Relaxed structures: Fd-3m MgCu2(100) on Fm-3m TiC(100)

2 cells of MgCu2(100) on 5 of TiC(100), with [010] along [01-3]; the film is strained by −1.4% and −1.4% in the plane and +1.5% along its normal. The learned potential PET-MAD placed the film on the substrate, for up to three pairs of terminations. DFT then relaxed up to 6 Å on each side of the interface, with the rest of the substrate held and the rest of the film rigid, and the same atoms of each slab alone.

The interface (30 C, 28 Cu, 14 Mg and 30 Ti atoms), relaxed in r2SCAN+rVV10:
102
Lattice="3.0589 6.1178 0 -6.1178 3.0589 0 0 0 38.4" pbc="T T F"
C -0.001 0 7.2
C -3.06 3.059 7.2
C -0.001 3.059 7.2
C -3.06 6.118 7.2
C -0.001 6.118 7.2
Ti -1.531 1.53 7.3
Ti -4.59 4.589 7.3
Ti -1.531 4.589 7.3
Ti 1.528 4.589 7.3
Ti -1.531 7.648 7.3
Ti -0.001 0.002 9.389
C -1.531 1.529 9.373
Ti -3.06 3.061 9.389
Ti -0.001 3.061 9.389
C -4.59 4.588 9.373
C -1.531 4.588 9.373
C 1.528 4.588 9.373
Ti -3.06 6.12 9.389
Ti -0.001 6.12 9.389
C -1.531 7.647 9.373
Ti -1.531 1.532 11.534
C -3.059 3.058 11.526
C 0 3.058 11.526
Ti -4.589 4.591 11.534
Ti -1.531 4.591 11.534
Ti 1.528 4.591 11.534
C -3.059 6.117 11.526
C 0 6.117 11.526
C 3.059 6.117 11.526
Ti -1.53 7.65 11.534
Ti -0.002 0.002 13.682
C -1.532 1.528 13.698
Ti -3.062 3.06 13.682
Ti 0 3.059 13.678
C -4.59 4.591 13.706
C -1.535 4.588 13.707
C 1.53 4.59 13.692
Ti -3.063 6.12 13.681
Ti 0.001 6.12 13.677
C -1.532 7.65 13.71
Ti -1.537 1.537 15.825
C -0.009 3.061 15.846
Ti -4.585 4.586 15.832
Ti -1.545 4.593 15.813
Ti 1.536 4.585 15.82
Ti -1.528 7.647 15.827
C -6.107 3.061 15.869
C -3.068 3.063 15.891
C -3.052 6.113 15.886
C -0.012 6.12 15.852
Ti 0.003 0.011 17.929
Ti -0.027 3.07 17.882
C 1.529 4.596 17.927
Ti 0.01 6.103 17.892
C -1.53 1.535 17.982
Ti -3.066 3.063 17.984
Ti -3.059 6.117 17.971
C -4.599 4.601 18.072
C -1.538 4.575 18.102
C -1.535 7.641 18.124
Cu 1.385 4.688 19.798
Cu -1.479 1.434 19.93
Cu -4.966 5.124 19.966
Cu -1.025 7.175 20.007
Mg -1.314 4.327 20.398
Mg -2.675 8.882 21.028
Cu -2.985 2.33 21.73
Cu 0.676 6.102 21.66
Cu 1.58 3.756 21.881
Cu -3.746 4.618 21.895
Mg -0.393 2.048 22.494
Mg -1.864 6.496 22.632
Cu -4.524 3.046 23.519
Cu -2.224 3.839 23.523
Cu 0.048 4.651 23.539
Cu 2.312 5.415 23.502
Mg -4.184 5.756 24.411
Mg 0.443 7.3 24.376
Cu 0.04 0.791 25.261
Cu -0.724 3.085 25.261
Cu -1.489 5.379 25.261
Cu -2.254 7.673 25.261
Mg -3.402 3.467 26.113
Mg 1.187 4.997 26.113
Cu -1.492 1.554 26.993
Cu 0.808 2.322 26.991
Cu -3.021 6.142 26.993
Cu -0.722 6.911 26.991
Mg -1.108 4.232 27.85
Mg -2.637 8.821 27.85
Cu -3.021 2.325 28.736
Cu 1.567 3.855 28.736
Cu -3.788 4.614 28.738
Cu 0.8 6.144 28.738
Mg -0.347 1.94 29.58
Mg -1.876 6.528 29.58
Cu -4.565 3.082 30.475
Cu -2.242 3.859 30.473
Cu 0.023 4.612 30.475
Cu 2.346 5.389 30.473
Mg -4.175 5.762 31.255
Mg 0.413 7.292 31.255

The strained slab of Fd-3m MgCu2(100) alone (28 Cu and 14 Mg atoms), relaxed in r2SCAN+rVV10:
42
Lattice="3.0589 6.1178 0 -6.1178 3.0589 0 0 0 25.6" pbc="T T F"
Cu -1.477 1.568 7.21
Cu 0.752 2.311 7.21
Cu -3.006 6.156 7.21
Cu -0.777 6.9 7.21
Mg -1.127 4.234 7.803
Mg -2.657 8.822 7.804
Cu -3.043 2.333 8.857
Cu 1.546 3.862 8.857
Cu -3.801 4.607 8.858
Cu 0.787 6.136 8.858
Mg -0.362 1.94 9.736
Mg -1.892 6.528 9.736
Cu -4.573 3.085 10.596
Cu -2.27 3.853 10.596
Cu 0.015 4.614 10.596
Cu 2.318 5.382 10.596
Mg -4.186 5.763 11.515
Mg 0.403 7.293 11.515
Cu 0.02 0.792 12.361
Cu -0.744 3.087 12.361
Cu -1.509 5.381 12.361
Cu -2.274 7.675 12.361
Mg -3.422 3.469 13.213
Mg 1.167 4.998 13.213
Cu -1.512 1.555 14.093
Cu 0.788 2.324 14.091
Cu -3.041 6.144 14.093
Cu -0.742 6.912 14.091
Mg -1.128 4.234 14.95
Mg -2.658 8.822 14.95
Cu -3.042 2.327 15.836
Cu 1.547 3.856 15.836
Cu -3.808 4.616 15.838
Cu 0.78 6.145 15.838
Mg -0.367 1.941 16.68
Mg -1.896 6.53 16.68
Cu -4.585 3.084 17.575
Cu -2.262 3.861 17.573
Cu 0.003 4.613 17.575
Cu 2.326 5.39 17.573
Mg -4.195 5.764 18.355
Mg 0.393 7.293 18.355

The interface (30 C, 28 Cu, 14 Mg and 30 Ti atoms), relaxed in r2SCAN+rVV10:
102
Lattice="3.0589 6.1178 0 -6.1178 3.0589 0 0 0 38.4" pbc="T T F"
C -0.001 0 7.316
C -3.06 3.059 7.316
C -0.001 3.059 7.316
C -3.06 6.118 7.316
C -0.001 6.118 7.316
Ti -1.531 1.53 7.417
Ti -4.59 4.589 7.417
Ti -1.531 4.589 7.417
Ti 1.528 4.589 7.417
Ti -1.531 7.648 7.417
Ti -0.001 0.002 9.506
C -1.531 1.529 9.489
Ti -3.06 3.061 9.506
Ti -0.001 3.061 9.506
C -4.59 4.588 9.489
C -1.531 4.588 9.489
C 1.528 4.588 9.489
Ti -3.06 6.12 9.506
Ti -0.001 6.12 9.506
C -1.531 7.647 9.489
C -3.059 3.058 11.643
C 0 3.058 11.643
C -3.059 6.117 11.643
C 0 6.117 11.643
C 3.059 6.117 11.643
Ti -1.531 1.532 11.65
Ti -4.589 4.591 11.65
Ti -1.531 4.591 11.65
Ti 1.528 4.591 11.65
Ti -1.53 7.65 11.65
Ti -0.003 0.001 13.79
C -1.529 1.53 13.82
Ti -3.057 3.059 13.797
Ti -0.003 3.06 13.797
C -4.589 4.589 13.819
C -1.532 4.589 13.82
C 1.525 4.591 13.822
Ti -3.057 6.119 13.79
Ti -0.001 6.119 13.798
C -1.527 7.647 13.822
Ti -1.537 1.532 15.946
Ti -4.589 4.589 15.924
Ti -1.524 4.586 15.946
Ti 1.519 4.593 15.939
Ti -1.521 7.643 15.939
C -3.059 3.052 15.996
C -0.001 3.066 15.996
C -3.064 6.125 15.967
C -0.001 6.118 16.008
C -3.056 9.171 15.968
Ti -6.088 3.053 17.987
Ti -3.091 6.124 17.987
C -1.501 1.521 18.143
Ti 0.007 3.047 18.08
Ti -3.068 3.071 18.079
C -4.589 4.588 18.145
C -1.559 4.597 18.143
Ti -0.001 6.118 18.099
C 1.526 4.583 18.199
C -1.528 7.653 18.199
Mg -1.056 1.141 20.201
Cu 1.816 4.496 20.184
Mg -2.006 4.975 20.201
Cu -1.82 7.738 20.184
Cu -2.9 2.631 21.061
Cu -0.162 3.483 21.061
Mg -4.59 4.586 21.546
Mg -0.001 6.116 21.85
Cu 2.71 5.72 22.272
Cu -2.712 6.512 22.272
Cu -1.141 1.911 22.631
Cu -1.92 4.202 22.63
Mg -3.874 2.304 23.463
Mg 0.813 3.81 23.463
Cu 0.408 1.077 24.245
Cu -3.47 5.035 24.245
Cu -1.19 5.788 24.276
Cu 1.188 6.442 24.276
Mg -1.53 3.056 25.149
Mg -3.06 7.645 25.125
Cu 1.146 2.674 26
Cu -4.207 3.439 26
Cu 0.381 4.968 26
Cu -0.384 7.262 26
Mg -0.765 0.762 26.85
Mg -2.295 5.351 26.85
Cu -2.676 2.673 27.737
Cu -0.38 3.442 27.74
Cu 1.912 4.203 27.737
Cu -1.909 8.03 27.74
Mg -4.588 4.585 28.589
Mg 0.001 6.115 28.589
Cu -1.148 1.913 29.461
Cu -1.913 4.201 29.462
Cu 2.676 5.731 29.462
Cu -2.678 6.502 29.461
Mg -3.82 2.296 30.424
Mg 0.769 3.826 30.424
Cu 0.418 1.159 31.099
Cu -3.473 4.961 31.105
Cu -1.111 5.747 31.099
Cu 1.115 6.491 31.105

The strained slab of Fd-3m MgCu2(100) alone (28 Cu and 14 Mg atoms), relaxed in r2SCAN+rVV10:
42
Lattice="3.0589 6.1178 0 -6.1178 3.0589 0 0 0 25.6" pbc="T T F"
Mg -0.763 0.759 7.242
Mg -2.294 5.348 7.242
Cu -2.7 2.664 8.02
Cu -0.358 3.444 8.022
Cu 1.888 4.194 8.02
Cu -1.887 8.033 8.022
Mg -4.588 4.582 8.934
Mg 0 6.112 8.933
Cu -1.146 1.904 9.751
Cu -1.913 4.202 9.752
Cu 2.677 5.731 9.752
Cu -2.676 6.492 9.751
Mg -3.824 2.288 10.66
Mg 0.765 3.818 10.659
Cu 0.375 1.139 11.516
Cu -3.436 4.967 11.514
Cu -1.155 5.728 11.515
Cu 1.152 6.497 11.514
Mg -1.53 3.054 12.383
Mg -3.06 7.642 12.383
Cu 1.147 2.671 13.253
Cu -4.206 3.436 13.253
Cu 0.382 4.966 13.253
Cu -0.383 7.26 13.253
Mg -0.765 0.76 14.102
Mg -2.294 5.348 14.102
Cu -2.675 2.671 14.99
Cu -0.379 3.44 14.992
Cu 1.913 4.2 14.99
Cu -1.908 8.028 14.992
Mg -4.587 4.583 15.841
Mg 0.002 6.112 15.841
Cu -1.147 1.911 16.713
Cu -1.912 4.199 16.714
Cu 2.676 5.728 16.714
Cu -2.677 6.499 16.713
Mg -3.819 2.294 17.677
Mg 0.77 3.823 17.677
Cu 0.419 1.156 18.352
Cu -3.473 4.959 18.357
Cu -1.11 5.745 18.352
Cu 1.116 6.488 18.357
